Relaxed point defects in CoGa2Al6 (P-62m)

Each is one defect in a periodic cell, named by the atoms that it adds and removes. Nearby atoms may have rearranged, and its site needn't be the most stable one. Unless it was free, the lattice is the bulk crystal's, which may come from another functional.

One interstitial H atom (Al24Co4Ga8H), relaxed in r2SCAN with the lattice free:
37
Lattice="-6.7882 0.0095 -3.5227 10.172 5.8947 0.0039 27.143 -0.0304 0.0188" pbc="T T T"
Al 19.211 2.172 -3.488
Al 2.241 3.673 -3.46
H 28.932 5.86 -3.457
Co 30.442 5.853 -3.45
Al 12.339 2.159 -3.382
Al 22.471 3.658 -3.395
Al 5.775 5.866 -3.443
Al 26.215 5.852 -3.433
Co 23.747 5.849 -3.274
Al 7.588 1.384 -1.914
Al 17.783 4.46 -1.902
Al 8.517 5.826 -1.895
Al 15.341 5.872 -1.893
Al 0.826 1.364 -1.782
Ga 17.053 1.946 -1.805
Ga 10.116 1.975 -1.786
Ga 27.228 3.839 -1.837
Ga 6.775 3.892 -1.774
Al 24.665 4.245 -1.754
Al 10.981 4.458 -1.776
Al 14.499 1.554 -1.734
Ga 23.752 1.824 -1.73
Ga 3.395 1.912 -1.708
Ga 20.302 3.848 -1.69
Ga 13.557 3.987 -1.71
Al 21.909 5.85 -1.746
Al 21.148 1.351 -1.603
Al 31.327 4.412 -1.596
Al 28.883 5.848 -1.484
Co 23.756 5.839 -0.212
Al 5.582 2.074 -0.084
Al 12.296 2.122 -0.077
Al 15.788 3.708 -0.1
Al 22.487 3.682 -0.073
Co 16.974 5.85 -0.075
Al 26.268 5.836 -0.089
Al 19.404 5.88 -0.057

One interstitial P atom (Al54Co9Ga18P), relaxed in r2SCAN with the lattice free:
82
Lattice="0 0.0001 -10.9275 -10.0884 -5.8314 -0.0001 -10.1101 5.8691 0" pbc="T T T"
Co -10.062 -5.789 -10.883
Al -11.224 -3.6 -10.89
Al -11.06 -0.084 -10.89
Co -13.491 -0.021 -10.905
Co -6.73 0.017 -10.925
Al -4.304 0.039 -10.919
Al -14.798 2.027 -10.86
Al -7.904 2.15 -10.918
Al -11.321 3.783 -10.818
Al -9.236 -4.37 -9.109
Ga -6.726 -3.862 -9.109
Ga -10.072 -1.901 -9.109
Al -12.68 -1.448 -9.109
Al -5.927 -1.386 -9.109
Al -15.131 -0.047 -9.109
Al -8.361 0.029 -9.109
Al -1.633 0.048 -9.109
Al -12.675 1.4 -9.109
Al -5.916 1.42 -9.109
Ga -3.373 1.933 -9.109
Ga -10.117 1.968 -9.109
Ga -13.485 3.906 -9.109
Ga -6.754 3.887 -9.109
Al -9.258 4.478 -9.109
Al -14.798 2.027 -7.357
Al -11.321 3.783 -7.4
Co -10.062 -5.789 -7.335
Al -11.224 -3.6 -7.327
Al -11.06 -0.084 -7.327
Co -13.491 -0.021 -7.313
Co -6.73 0.017 -7.292
Al -4.304 0.039 -7.298
Al -17.712 0.123 -7.288
Al -7.904 2.15 -7.299
Al -14.705 -2.111 -7.242
Al -7.945 -2.095 -7.248
Ga -10.069 1.906 -5.774
Ga -13.509 3.868 -5.809
Al -1.665 0.083 -5.706
Al -12.666 1.425 -5.565
Al -9.265 4.471 -5.627
Ga -13.436 -3.796 -5.522
Ga -16.826 -1.882 -5.457
Al -15.092 0.043 -5.457
Al -5.92 1.461 -5.515
Al -9.313 -4.441 -5.435
Ga -6.752 -3.882 -5.408
Ga -10.079 -1.925 -5.403
Al -5.892 -1.381 -5.442
Al -12.633 -1.344 -5.437
Al -8.329 0.019 -5.449
Al -11.342 -3.695 -3.645
Al -7.928 -2.078 -3.645
Al -14.665 -2.047 -3.645
P -2.262 -1.138 -3.645
Al -17.847 -0.041 -3.645
Co -13.434 0.114 -3.645
Co -6.679 0.05 -3.645
Al -10.994 0.154 -3.645
Al -4.304 0.313 -3.645
Al -14.708 2.173 -3.645
Al -7.883 2.156 -3.645
Al -10.502 3.223 -3.645
Co -10.289 5.742 -3.645
Al -9.313 -4.441 -1.855
Ga -6.752 -3.882 -1.881
Ga -10.079 -1.925 -1.887
Al -12.633 -1.344 -1.853
Ga -13.436 -3.796 -1.768
Ga -16.826 -1.882 -1.833
Al -5.892 -1.381 -1.848
Al -15.092 0.043 -1.833
Al -8.329 0.019 -1.841
Al -5.92 1.461 -1.775
Al -12.666 1.424 -1.725
Al -9.265 4.471 -1.662
Al -1.665 0.083 -1.584
Ga -10.069 1.906 -1.516
Ga -13.509 3.867 -1.481
Al -14.705 -2.111 -0.048
Al -7.945 -2.095 -0.042
Al -17.712 0.123 -0.002

One interstitial F atom (Al54Co9FGa18), relaxed in r2SCAN with the lattice free:
82
Lattice="0.0004 -0.0009 -10.7348 -0.0278 -11.7636 0.0017 -10.1573 5.8576 -0.0011" pbc="T T T"
Ga -3.427 -9.794 -8.955
Al -9.378 -4.452 -8.96
Al -2.66 -4.461 -9.029
Ga -0.059 -3.913 -9.036
Ga -10.172 -1.96 -8.994
Al -5.973 1.424 -8.962
Ga -6.794 3.897 -9
Al -9.363 4.43 -9.013
Al -2.593 -7.318 -8.93
Al -5.968 -1.397 -8.882
Al -8.426 0.005 -8.929
Al -1.653 0.038 -8.911
Al -5.058 -5.989 -8.751
Ga -6.859 -3.925 -8.675
Ga -3.339 -1.916 -8.666
Co -10.16 -5.879 -7.173
Al -7.741 -5.947 -7.202
Al -0.918 -5.823 -7.218
Al -4.566 -3.747 -7.154
Al -8.023 2.177 -7.19
Al -1.21 -9.593 -7.147
Al -4.563 -8.086 -7.084
Co -3.359 -5.893 -7.107
Al -8.053 -2.059 -7.111
Al -1.135 -2.12 -7.136
Co -6.79 0.05 -7.116
Al -4.337 0.091 -7.144
Ga -3.36 -9.817 -5.371
Ga -6.777 -7.803 -5.373
Al -2.49 -7.325 -5.371
Al -5.035 -5.869 -5.372
Al -9.313 -4.477 -5.373
Al -2.534 -4.428 -5.372
Ga -6.756 -3.897 -5.373
Ga -10.135 -1.963 -5.373
Ga -3.361 -1.928 -5.373
Al -5.937 -1.398 -5.374
Al -1.589 0.014 -5.373
Al -8.461 0.062 -5.375
Al -5.952 1.504 -5.375
Ga -10.154 1.987 -5.374
Al -9.304 4.471 -5.374
Al -4.564 -8.085 -3.659
Al -1.209 -9.593 -3.595
Co -10.16 -5.878 -3.571
Co -3.36 -5.892 -3.637
Al -4.566 -3.746 -3.59
Al -8.053 -2.058 -3.638
Al -1.136 -2.119 -3.608
Co -6.79 0.051 -3.633
Al -4.337 0.091 -3.605
Al -8.023 2.178 -3.56
Al -7.741 -5.946 -3.541
Al -0.918 -5.821 -3.527
Ga -6.859 -3.924 -2.069
Ga -3.34 -1.913 -2.079
Al -5.059 -5.988 -1.994
Al -5.969 -1.395 -1.869
Ga -3.427 -9.793 -1.79
Al -2.593 -7.318 -1.815
Al -9.378 -4.452 -1.783
Ga -10.172 -1.96 -1.753
Al -8.427 0.006 -1.82
Al -1.652 0.039 -1.834
Al -5.973 1.426 -1.788
Al -2.66 -4.459 -1.716
Ga -0.059 -3.912 -1.71
Ga -6.795 3.899 -1.748
Al -9.364 4.432 -1.733
Co -0.057 -11.73 -0.002
Al -1.31 -9.624 -0.003
Al -4.673 -8.028 -0.005
Co -3.488 -5.945 -0.005
Al -1.019 -5.911 -0.006
Al -7.735 -5.816 -0.004
Al -5.227 -4.38 -0.005
F -4.853 -2.72 -0.003
Al -8.009 -2.136 -0.008
Al -1.43 -2.042 -0.005
Co -6.778 -0.026 -0.008
Al -4.305 0.051 -0.009
Al -8.042 2.083 -0.007

One interstitial C atom (Al54CCo9Ga18), relaxed in r2SCAN with the lattice free:
82
Lattice="-0.0065 -0.0322 -10.7571 -0.0504 -11.6636 -0.0357 -10.1295 5.7881 0.0115" pbc="T T T"
Al -1.243 -9.565 -10.77
Co -10.158 -5.91 -10.761
Al -0.976 -5.976 -10.708
Co -3.419 -5.911 -10.749
Al -7.696 -5.824 -10.716
Al -4.675 -3.801 -10.739
Al -1.168 -2.184 -10.668
Al -2.622 -7.371 -8.994
Al -5.086 -5.918 -8.98
Al -2.589 -4.491 -8.977
Ga -10.127 -2.059 -8.985
Ga -3.378 -1.992 -9.017
Al -5.94 -1.48 -8.976
Al -8.388 -0.077 -8.98
Al -5.943 1.341 -8.991
Ga -6.762 3.809 -8.997
Al -9.36 -4.522 -8.926
Ga -0.027 -3.951 -8.874
Ga -6.801 -3.944 -8.915
Al -1.606 -0.035 -8.937
Ga -3.379 1.851 -8.927
Al -9.301 4.34 -8.908
Al -4.67 -8.026 -7.173
Al -1.008 -6.089 -7.245
Co -3.433 -5.92 -7.213
Al -4.644 -3.781 -7.217
Al -1.278 -2.109 -7.182
Co -6.762 -0.056 -7.167
Al -4.321 -0.047 -7.15
Al -7.909 2.081 -7.183
Al -1.241 -9.571 -7.143
Al -7.718 -5.913 -7.143
Al -8.009 -2.164 -7.146
Co -10.118 5.734 -7.08
Ga -0.077 -4.034 -5.841
Al -2.6 -4.481 -5.461
Ga -6.754 -7.79 -5.401
Al -2.607 -7.309 -5.377
Al -5.041 -5.852 -5.407
Ga -6.801 -3.921 -5.395
Ga -3.445 -1.98 -5.437
Al -8.433 -0.046 -5.376
Al -1.652 -0.029 -5.362
Al -5.949 1.39 -5.367
Al -9.295 4.213 -5.365
Al -9.346 -4.553 -5.316
Ga -10.156 -2.058 -5.313
Al -5.985 -1.442 -5.331
Ga -3.373 1.893 -5.341
Al -1.269 -9.636 -3.58
Al -4.657 -7.951 -3.595
Al -7.63 -5.859 -3.577
Al -0.951 -5.865 -3.619
Co -3.395 -5.837 -3.608
Al -4.621 -3.717 -3.615
Al -8.027 -2.15 -3.576
Al -1.612 -2.068 -3.55
Co -6.837 0.036 -3.581
Al -4.347 -0.014 -3.578
Al -8.08 2.206 -3.61
Co -10.099 5.599 -3.513
C -9.747 3.46 -3.425
Al -2.586 -7.277 -1.814
Al -5.026 -5.833 -1.801
Al -9.334 -4.503 -1.821
Al -2.614 -4.458 -1.762
Ga -6.782 -3.903 -1.815
Ga -0.096 -3.9 -1.757
Ga -10.159 -2.015 -1.815
Al -5.976 -1.429 -1.837
Al -8.459 -0.017 -1.802
Al -5.966 1.427 -1.812
Ga -3.369 1.914 -1.821
Ga -6.733 -7.763 -1.729
Ga -3.438 -1.961 -1.675
Al -1.647 -0.022 -1.696
Al -9.202 4.332 -1.62
Al -4.62 -8.009 -0.044
Al -7.98 -2.163 -0.025
Co -6.77 -0.026 -0.034
Al -4.323 0.02 -0.039
Al -8.034 2.073 -0.012

One interstitial O atom (Al54Co9Ga18O), relaxed in r2SCAN with the lattice free:
82
Lattice="-0.0569 -0.0902 -10.7246 -10.1186 -5.8485 -0.0974 -10.1625 5.9263 -0.0082" pbc="T T T"
Co -10.124 -5.877 -10.815
Al -8.05 -2.167 -10.729
Co -6.84 -0.012 -10.725
Al -4.427 0.27 -10.675
Al -11.379 3.758 -10.67
Ga -16.95 -1.957 -9.106
Al -12.761 -1.46 -9.075
Al -15.197 -0.067 -9.05
Al -9.322 -4.474 -9.012
Ga -13.529 -3.929 -8.979
Ga -6.773 -3.949 -9.001
Ga -10.19 -2.011 -9.015
Al -5.984 -1.421 -8.971
Al -12.789 1.373 -9.036
Ga -10.216 1.941 -9.024
Al -9.339 4.464 -8.967
Al -1.656 -0.056 -8.925
Al -8.488 -0.031 -8.94
Al -6.05 1.438 -8.892
Ga -3.42 -2.019 -8.842
Al -14.813 -2.196 -7.277
Al -11.079 -0.078 -7.315
Al -14.873 2.014 -7.283
Al -11.372 -3.817 -7.205
Al -7.989 -2.185 -7.153
Co -13.563 -0.089 -7.245
Al -17.841 0.003 -7.228
Co -6.843 -0.027 -7.154
Al -4.406 0.003 -7.183
Al -11.305 3.696 -7.181
Al -8.105 2.105 -7.132
Co -10.176 5.845 -7.137
Ga -13.6 3.898 -5.766
Al -12.684 1.385 -5.634
Ga -10.125 -2.041 -5.473
Al -12.685 -1.562 -5.549
Al -15.241 -0.034 -5.488
Al -9.323 -4.53 -5.418
Al -5.966 -1.45 -5.354
Al -8.459 -0.025 -5.359
Al -5.987 1.409 -5.381
Ga -3.407 1.848 -5.371
Ga -6.835 3.875 -5.401
Al -1.682 -0.125 -5.322
Ga -10.184 1.949 -5.322
Ga -16.924 1.973 -5.324
Al -9.386 4.427 -5.321
Co -13.5 -0.067 -3.849
Al -11.062 -0.107 -3.787
Al -14.521 2.193 -3.841
Al -11.367 -3.767 -3.682
Al -14.763 -2.163 -3.736
Al -17.858 -0.049 -3.66
Al -8.031 -2.095 -3.565
Co -6.781 0.001 -3.59
Al -4.326 0.019 -3.56
Al -8.019 2.131 -3.585
Al -11.453 3.719 -3.484
Co -10.224 5.837 -3.515
O -13.041 2.929 -2.842
Ga -16.824 2.037 -2.115
Ga -13.507 -3.856 -1.953
Al -12.706 -1.407 -1.958
Al -15.106 0.044 -2.04
Al -12.641 1.314 -2.01
Al -9.278 -4.401 -1.923
Ga -16.889 -1.882 -1.862
Ga -10.147 -1.934 -1.845
Al -5.949 -1.362 -1.755
Al -8.418 0.028 -1.787
Al -5.975 1.487 -1.848
Ga -10.126 1.972 -1.795
Al -1.663 0.039 -1.703
Al -9.334 4.478 -1.73
Ga -3.454 -1.797 -1.195
Al -14.725 -2.066 -0.173
Co -13.514 0.062 -0.162
Al -11.324 -3.675 -0.09
Al -11.079 0.04 -0.108
Al -17.766 0.2 -0.147
Al -14.865 2.057 -0.112
Al -8.011 2.184 -0.032
